Relaxed structures from a DFT study of CCCC adsorbed on Ir(111)

They can include metastable forms and reference structures, such as a clean host or a free molecule. Learned potentials proposed many of the starting structures, and made any amorphous part.

A slab (C4Ir96), relaxed in rev-vdW-DF2 with the first 64 atoms held:
100
Lattice="10.9144 0 0 -5.4572 9.4522 0 0 0 27.5" pbc="T T F"
Ir 1.364 0.788 6
Ir 4.093 0.788 6
Ir 6.822 0.788 6
Ir 9.55 0.788 6
Ir 0 3.151 6
Ir 2.729 3.151 6
Ir 5.457 3.151 6
Ir 8.186 3.151 6
Ir -1.364 5.514 6
Ir 1.364 5.514 6
Ir 4.093 5.514 6
Ir 6.822 5.514 6
Ir -2.729 7.877 6
Ir 0 7.877 6
Ir 2.729 7.877 6
Ir 5.457 7.877 6
Ir 0 0 8.228
Ir 2.729 0 8.228
Ir 5.457 0 8.228
Ir 8.186 0 8.228
Ir -1.364 2.363 8.228
Ir 1.364 2.363 8.228
Ir 4.093 2.363 8.228
Ir 6.822 2.363 8.228
Ir -2.729 4.726 8.228
Ir 0 4.726 8.228
Ir 2.729 4.726 8.228
Ir 5.457 4.726 8.228
Ir -4.093 7.089 8.228
Ir -1.364 7.089 8.228
Ir 1.364 7.089 8.228
Ir 4.093 7.089 8.228
Ir 0 1.575 10.456
Ir 2.729 1.575 10.456
Ir 5.457 1.575 10.456
Ir 8.186 1.575 10.456
Ir -1.364 3.938 10.456
Ir 1.364 3.938 10.456
Ir 4.093 3.938 10.456
Ir 6.822 3.938 10.456
Ir -2.729 6.301 10.456
Ir 0 6.301 10.456
Ir 2.729 6.301 10.456
Ir 5.457 6.301 10.456
Ir -4.093 8.665 10.456
Ir -1.364 8.665 10.456
Ir 1.364 8.665 10.456
Ir 4.093 8.665 10.456
Ir 1.364 0.788 12.684
Ir 4.093 0.788 12.684
Ir 6.822 0.788 12.684
Ir 9.55 0.788 12.684
Ir 0 3.151 12.684
Ir 2.729 3.151 12.684
Ir 5.457 3.151 12.684
Ir 8.186 3.151 12.684
Ir -1.364 5.514 12.684
Ir 1.364 5.514 12.684
Ir 4.093 5.514 12.684
Ir 6.822 5.514 12.684
Ir -2.729 7.877 12.684
Ir 0 7.877 12.684
Ir 2.729 7.877 12.684
Ir 5.457 7.877 12.684
Ir -1.356 2.359 14.886
Ir 1.376 2.365 14.909
Ir 4.091 2.364 14.913
Ir 6.819 2.359 14.883
Ir -2.726 4.731 14.895
Ir 0.009 4.722 14.905
Ir 2.733 4.718 14.905
Ir 5.451 4.719 14.901
Ir -4.081 7.085 14.902
Ir -1.364 7.085 14.899
Ir 1.369 7.084 14.894
Ir 4.098 7.082 14.895
Ir -5.436 9.446 14.915
Ir -2.727 9.45 14.895
Ir -0.016 9.44 14.915
Ir 2.729 9.447 14.899
Ir -0.062 1.572 17.069
Ir 2.739 1.551 17.124
Ir 5.537 1.564 17.07
Ir 8.194 1.574 17.077
Ir -1.35 3.92 17.076
Ir 6.826 3.921 17.075
Ir -2.721 6.235 17.075
Ir 0.015 6.282 17.086
Ir 5.462 6.281 17.077
Ir 2.737 6.355 17.081
Ir 1.378 8.659 17.087
Ir 4.104 8.656 17.086
Ir 1.34 3.99 17.212
Ir 4.138 3.985 17.21
Ir -4.141 8.607 17.186
Ir -1.293 8.599 17.183
C 2.736 3.35 18.511
C -2.711 9.2 18.472
C 2.737 2.18 19.25
C 2.74 0.893 19.261

A slab (C4Ir96), relaxed in rev-vdW-DF2 with the first 64 atoms held:
100
Lattice="10.9144 0 0 -5.4572 9.4522 0 0 0 27.5" pbc="T T F"
Ir 1.364 0.788 6
Ir 4.093 0.788 6
Ir 6.822 0.788 6
Ir 9.55 0.788 6
Ir 0 3.151 6
Ir 2.729 3.151 6
Ir 5.457 3.151 6
Ir 8.186 3.151 6
Ir -1.364 5.514 6
Ir 1.364 5.514 6
Ir 4.093 5.514 6
Ir 6.822 5.514 6
Ir -2.729 7.877 6
Ir 0 7.877 6
Ir 2.729 7.877 6
Ir 5.457 7.877 6
Ir 0 0 8.228
Ir 2.729 0 8.228
Ir 5.457 0 8.228
Ir 8.186 0 8.228
Ir -1.364 2.363 8.228
Ir 1.364 2.363 8.228
Ir 4.093 2.363 8.228
Ir 6.822 2.363 8.228
Ir -2.729 4.726 8.228
Ir 0 4.726 8.228
Ir 2.729 4.726 8.228
Ir 5.457 4.726 8.228
Ir -4.093 7.089 8.228
Ir -1.364 7.089 8.228
Ir 1.364 7.089 8.228
Ir 4.093 7.089 8.228
Ir 0 1.575 10.456
Ir 2.729 1.575 10.456
Ir 5.457 1.575 10.456
Ir 8.186 1.575 10.456
Ir -1.364 3.938 10.456
Ir 1.364 3.938 10.456
Ir 4.093 3.938 10.456
Ir 6.822 3.938 10.456
Ir -2.729 6.301 10.456
Ir 0 6.301 10.456
Ir 2.729 6.301 10.456
Ir 5.457 6.301 10.456
Ir -4.093 8.665 10.456
Ir -1.364 8.665 10.456
Ir 1.364 8.665 10.456
Ir 4.093 8.665 10.456
Ir 1.364 0.788 12.684
Ir 4.093 0.788 12.684
Ir 6.822 0.788 12.684
Ir 9.55 0.788 12.684
Ir 0 3.151 12.684
Ir 2.729 3.151 12.684
Ir 5.457 3.151 12.684
Ir 8.186 3.151 12.684
Ir -1.364 5.514 12.684
Ir 1.364 5.514 12.684
Ir 4.093 5.514 12.684
Ir 6.822 5.514 12.684
Ir -2.729 7.877 12.684
Ir 0 7.877 12.684
Ir 2.729 7.877 12.684
Ir 5.457 7.877 12.684
Ir 0 0.039 14.924
Ir 2.732 0.002 14.894
Ir 6.83 2.347 14.898
Ir -1.361 2.363 14.914
Ir 1.369 2.376 14.916
Ir 4.106 2.354 14.903
Ir -2.725 4.725 14.884
Ir 0.001 4.717 14.889
Ir 2.737 4.731 14.899
Ir 5.468 4.731 14.88
Ir -4.097 7.104 14.889
Ir -1.363 7.081 14.892
Ir 1.365 7.079 14.882
Ir 4.094 7.101 14.893
Ir 0.025 9.426 14.918
Ir 2.723 9.428 14.928
Ir 2.789 1.538 17.087
Ir 5.486 1.534 17.088
Ir 8.143 1.518 17.09
Ir -1.457 3.907 17.143
Ir 1.514 3.914 17.145
Ir 4.175 3.906 17.067
Ir 6.826 3.922 17.076
Ir -2.748 6.29 17.06
Ir -0.102 6.302 17.096
Ir 2.878 6.256 17.133
Ir 5.5 6.302 17.079
Ir -4.078 8.674 17.081
Ir -1.391 8.665 17.076
Ir 4.158 8.699 17.083
Ir 0.011 1.579 17.282
Ir 1.388 8.605 17.285
C 1.466 6.871 18.45
C -0.055 3.27 18.472
C 0.851 5.667 18.822
C 0.689 4.314 19.022

A slab (C4Ir96), relaxed in rev-vdW-DF2 with the first 64 atoms held:
100
Lattice="10.9144 0 0 -5.4572 9.4522 0 0 0 27.5" pbc="T T F"
Ir 1.364 0.788 6
Ir 4.093 0.788 6
Ir 6.822 0.788 6
Ir 9.55 0.788 6
Ir 0 3.151 6
Ir 2.729 3.151 6
Ir 5.457 3.151 6
Ir 8.186 3.151 6
Ir -1.364 5.514 6
Ir 1.364 5.514 6
Ir 4.093 5.514 6
Ir 6.822 5.514 6
Ir -2.729 7.877 6
Ir 0 7.877 6
Ir 2.729 7.877 6
Ir 5.457 7.877 6
Ir 0 0 8.228
Ir 2.729 0 8.228
Ir 5.457 0 8.228
Ir 8.186 0 8.228
Ir -1.364 2.363 8.228
Ir 1.364 2.363 8.228
Ir 4.093 2.363 8.228
Ir 6.822 2.363 8.228
Ir -2.729 4.726 8.228
Ir 0 4.726 8.228
Ir 2.729 4.726 8.228
Ir 5.457 4.726 8.228
Ir -4.093 7.089 8.228
Ir -1.364 7.089 8.228
Ir 1.364 7.089 8.228
Ir 4.093 7.089 8.228
Ir 0 1.575 10.456
Ir 2.729 1.575 10.456
Ir 5.457 1.575 10.456
Ir 8.186 1.575 10.456
Ir -1.364 3.938 10.456
Ir 1.364 3.938 10.456
Ir 4.093 3.938 10.456
Ir 6.822 3.938 10.456
Ir -2.729 6.301 10.456
Ir 0 6.301 10.456
Ir 2.729 6.301 10.456
Ir 5.457 6.301 10.456
Ir -4.093 8.665 10.456
Ir -1.364 8.665 10.456
Ir 1.364 8.665 10.456
Ir 4.093 8.665 10.456
Ir 1.364 0.788 12.684
Ir 4.093 0.788 12.684
Ir 6.822 0.788 12.684
Ir 9.55 0.788 12.684
Ir 0 3.151 12.684
Ir 2.729 3.151 12.684
Ir 5.457 3.151 12.684
Ir 8.186 3.151 12.684
Ir -1.364 5.514 12.684
Ir 1.364 5.514 12.684
Ir 4.093 5.514 12.684
Ir 6.822 5.514 12.684
Ir -2.729 7.877 12.684
Ir 0 7.877 12.684
Ir 2.729 7.877 12.684
Ir 5.457 7.877 12.684
Ir 0.003 -0.001 14.892
Ir -1.354 2.379 14.917
Ir 1.367 2.378 14.915
Ir 4.091 2.364 14.886
Ir 6.831 2.367 14.886
Ir -2.719 4.734 14.898
Ir 0.004 4.723 14.897
Ir 2.728 4.729 14.896
Ir 5.46 4.725 14.897
Ir -4.075 7.076 14.914
Ir -1.351 7.071 14.909
Ir 1.353 7.073 14.915
Ir 4.08 7.072 14.916
Ir -2.727 9.446 14.891
Ir 0.002 9.441 14.894
Ir 2.731 9.443 14.889
Ir 0.012 1.546 17.073
Ir 2.753 1.546 17.076
Ir 8.195 1.548 17.07
Ir 5.473 1.561 17.078
Ir 4.151 3.892 17.078
Ir 6.791 3.902 17.074
Ir 5.467 6.305 17.071
Ir -4.095 8.671 17.07
Ir -1.351 8.705 17.072
Ir 1.364 8.708 17.069
Ir 4.106 8.668 17.068
Ir -1.412 3.822 17.207
Ir 1.443 3.823 17.205
Ir 0.019 6.337 17.237
Ir 2.847 6.35 17.204
Ir -2.828 6.361 17.213
C -1.673 5.672 18.554
C 1.698 5.692 18.57
C 0.714 4.786 18.846
C -0.705 4.764 18.87

A slab (C4Ir96), relaxed in rev-vdW-DF2 with the first 64 atoms held:
100
Lattice="10.9144 0 0 -5.4572 9.4522 0 0 0 27.5" pbc="T T F"
Ir 1.364 0.788 6
Ir 4.093 0.788 6
Ir 6.822 0.788 6
Ir 9.55 0.788 6
Ir 0 3.151 6
Ir 2.729 3.151 6
Ir 5.457 3.151 6
Ir 8.186 3.151 6
Ir -1.364 5.514 6
Ir 1.364 5.514 6
Ir 4.093 5.514 6
Ir 6.822 5.514 6
Ir -2.729 7.877 6
Ir 0 7.877 6
Ir 2.729 7.877 6
Ir 5.457 7.877 6
Ir 0 0 8.228
Ir 2.729 0 8.228
Ir 5.457 0 8.228
Ir 8.186 0 8.228
Ir -1.364 2.363 8.228
Ir 1.364 2.363 8.228
Ir 4.093 2.363 8.228
Ir 6.822 2.363 8.228
Ir -2.729 4.726 8.228
Ir 0 4.726 8.228
Ir 2.729 4.726 8.228
Ir 5.457 4.726 8.228
Ir -4.093 7.089 8.228
Ir -1.364 7.089 8.228
Ir 1.364 7.089 8.228
Ir 4.093 7.089 8.228
Ir 0 1.575 10.456
Ir 2.729 1.575 10.456
Ir 5.457 1.575 10.456
Ir 8.186 1.575 10.456
Ir -1.364 3.938 10.456
Ir 1.364 3.938 10.456
Ir 4.093 3.938 10.456
Ir 6.822 3.938 10.456
Ir -2.729 6.301 10.456
Ir 0 6.301 10.456
Ir 2.729 6.301 10.456
Ir 5.457 6.301 10.456
Ir -4.093 8.665 10.456
Ir -1.364 8.665 10.456
Ir 1.364 8.665 10.456
Ir 4.093 8.665 10.456
Ir 1.364 0.788 12.684
Ir 4.093 0.788 12.684
Ir 6.822 0.788 12.684
Ir 9.55 0.788 12.684
Ir 0 3.151 12.684
Ir 2.729 3.151 12.684
Ir 5.457 3.151 12.684
Ir 8.186 3.151 12.684
Ir -1.364 5.514 12.684
Ir 1.364 5.514 12.684
Ir 4.093 5.514 12.684
Ir 6.822 5.514 12.684
Ir -2.729 7.877 12.684
Ir 0 7.877 12.684
Ir 2.729 7.877 12.684
Ir 5.457 7.877 12.684
Ir 0.004 0.003 14.894
Ir 2.739 0.002 14.89
Ir 5.46 0.003 14.898
Ir -1.357 2.362 14.899
Ir 1.394 2.377 14.937
Ir 4.098 2.361 14.884
Ir 6.816 2.352 14.903
Ir 0.006 4.726 14.885
Ir 2.727 4.724 14.885
Ir 5.435 4.702 14.943
Ir 8.181 4.718 14.89
Ir -1.355 7.091 14.898
Ir 1.368 7.084 14.902
Ir 4.088 7.071 14.911
Ir 6.815 7.087 14.888
Ir 2.737 9.447 14.884
Ir 2.697 1.5 17.148
Ir 0.006 1.564 17.091
Ir 8.217 1.564 17.085
Ir -1.363 3.931 17.078
Ir 1.285 3.936 17.147
Ir 6.875 3.938 17.078
Ir -2.731 6.292 17.078
Ir -0.041 6.312 17.071
Ir 5.502 6.318 17.075
Ir -1.364 8.614 17.072
Ir -4.09 8.656 17.077
Ir 1.391 8.662 17.08
Ir 4.113 8.667 17.08
Ir 5.557 1.504 17.181
Ir 4.17 3.959 17.227
Ir 2.727 6.385 17.173
C 4.158 2.042 18.448
C 2.49 4.908 18.455
C 3.949 3.083 19.344
C 3.289 4.192 19.326

A slab (C4Ir96), relaxed in rev-vdW-DF2 with the first 64 atoms held:
100
Lattice="10.9144 0 0 -5.4572 9.4522 0 0 0 27.5" pbc="T T F"
Ir 1.364 0.788 6
Ir 4.093 0.788 6
Ir 6.822 0.788 6
Ir 9.55 0.788 6
Ir 0 3.151 6
Ir 2.729 3.151 6
Ir 5.457 3.151 6
Ir 8.186 3.151 6
Ir -1.364 5.514 6
Ir 1.364 5.514 6
Ir 4.093 5.514 6
Ir 6.822 5.514 6
Ir -2.729 7.877 6
Ir 0 7.877 6
Ir 2.729 7.877 6
Ir 5.457 7.877 6
Ir 0 0 8.228
Ir 2.729 0 8.228
Ir 5.457 0 8.228
Ir 8.186 0 8.228
Ir -1.364 2.363 8.228
Ir 1.364 2.363 8.228
Ir 4.093 2.363 8.228
Ir 6.822 2.363 8.228
Ir -2.729 4.726 8.228
Ir 0 4.726 8.228
Ir 2.729 4.726 8.228
Ir 5.457 4.726 8.228
Ir -4.093 7.089 8.228
Ir -1.364 7.089 8.228
Ir 1.364 7.089 8.228
Ir 4.093 7.089 8.228
Ir 0 1.575 10.456
Ir 2.729 1.575 10.456
Ir 5.457 1.575 10.456
Ir 8.186 1.575 10.456
Ir -1.364 3.938 10.456
Ir 1.364 3.938 10.456
Ir 4.093 3.938 10.456
Ir 6.822 3.938 10.456
Ir -2.729 6.301 10.456
Ir 0 6.301 10.456
Ir 2.729 6.301 10.456
Ir 5.457 6.301 10.456
Ir -4.093 8.665 10.456
Ir -1.364 8.665 10.456
Ir 1.364 8.665 10.456
Ir 4.093 8.665 10.456
Ir 1.364 0.788 12.684
Ir 4.093 0.788 12.684
Ir 6.822 0.788 12.684
Ir 9.55 0.788 12.684
Ir 0 3.151 12.684
Ir 2.729 3.151 12.684
Ir 5.457 3.151 12.684
Ir 8.186 3.151 12.684
Ir -1.364 5.514 12.684
Ir 1.364 5.514 12.684
Ir 4.093 5.514 12.684
Ir 6.822 5.514 12.684
Ir -2.729 7.877 12.684
Ir 0 7.877 12.684
Ir 2.729 7.877 12.684
Ir 5.457 7.877 12.684
Ir -0.001 0.003 14.891
Ir 2.738 0.037 14.928
Ir 6.821 2.345 14.898
Ir 1.368 2.378 14.915
Ir 4.097 2.359 14.914
Ir 9.544 2.357 14.896
Ir -2.73 4.731 14.883
Ir 0.005 4.734 14.903
Ir 2.74 4.714 14.88
Ir 5.464 4.717 14.886
Ir -4.085 7.103 14.887
Ir -1.358 7.105 14.893
Ir 1.366 7.08 14.879
Ir 4.096 7.076 14.898
Ir 0.006 9.432 14.918
Ir 2.707 9.421 14.928
Ir -0.037 1.543 17.079
Ir 5.532 1.509 17.097
Ir 8.189 1.538 17.085
Ir -1.419 3.912 17.069
Ir 1.241 3.915 17.146
Ir 4.209 3.89 17.134
Ir 6.84 3.925 17.076
Ir -2.747 6.297 17.074
Ir -0.112 6.275 17.124
Ir 2.849 6.286 17.098
Ir 5.499 6.288 17.063
Ir -4.089 8.674 17.08
Ir -1.411 8.699 17.087
Ir 4.141 8.656 17.076
Ir 2.75 1.573 17.283
Ir 1.374 8.606 17.286
C 2.804 3.259 18.481
C 1.295 6.873 18.457
C 1.92 5.686 18.853
C 2.086 4.33 19.004
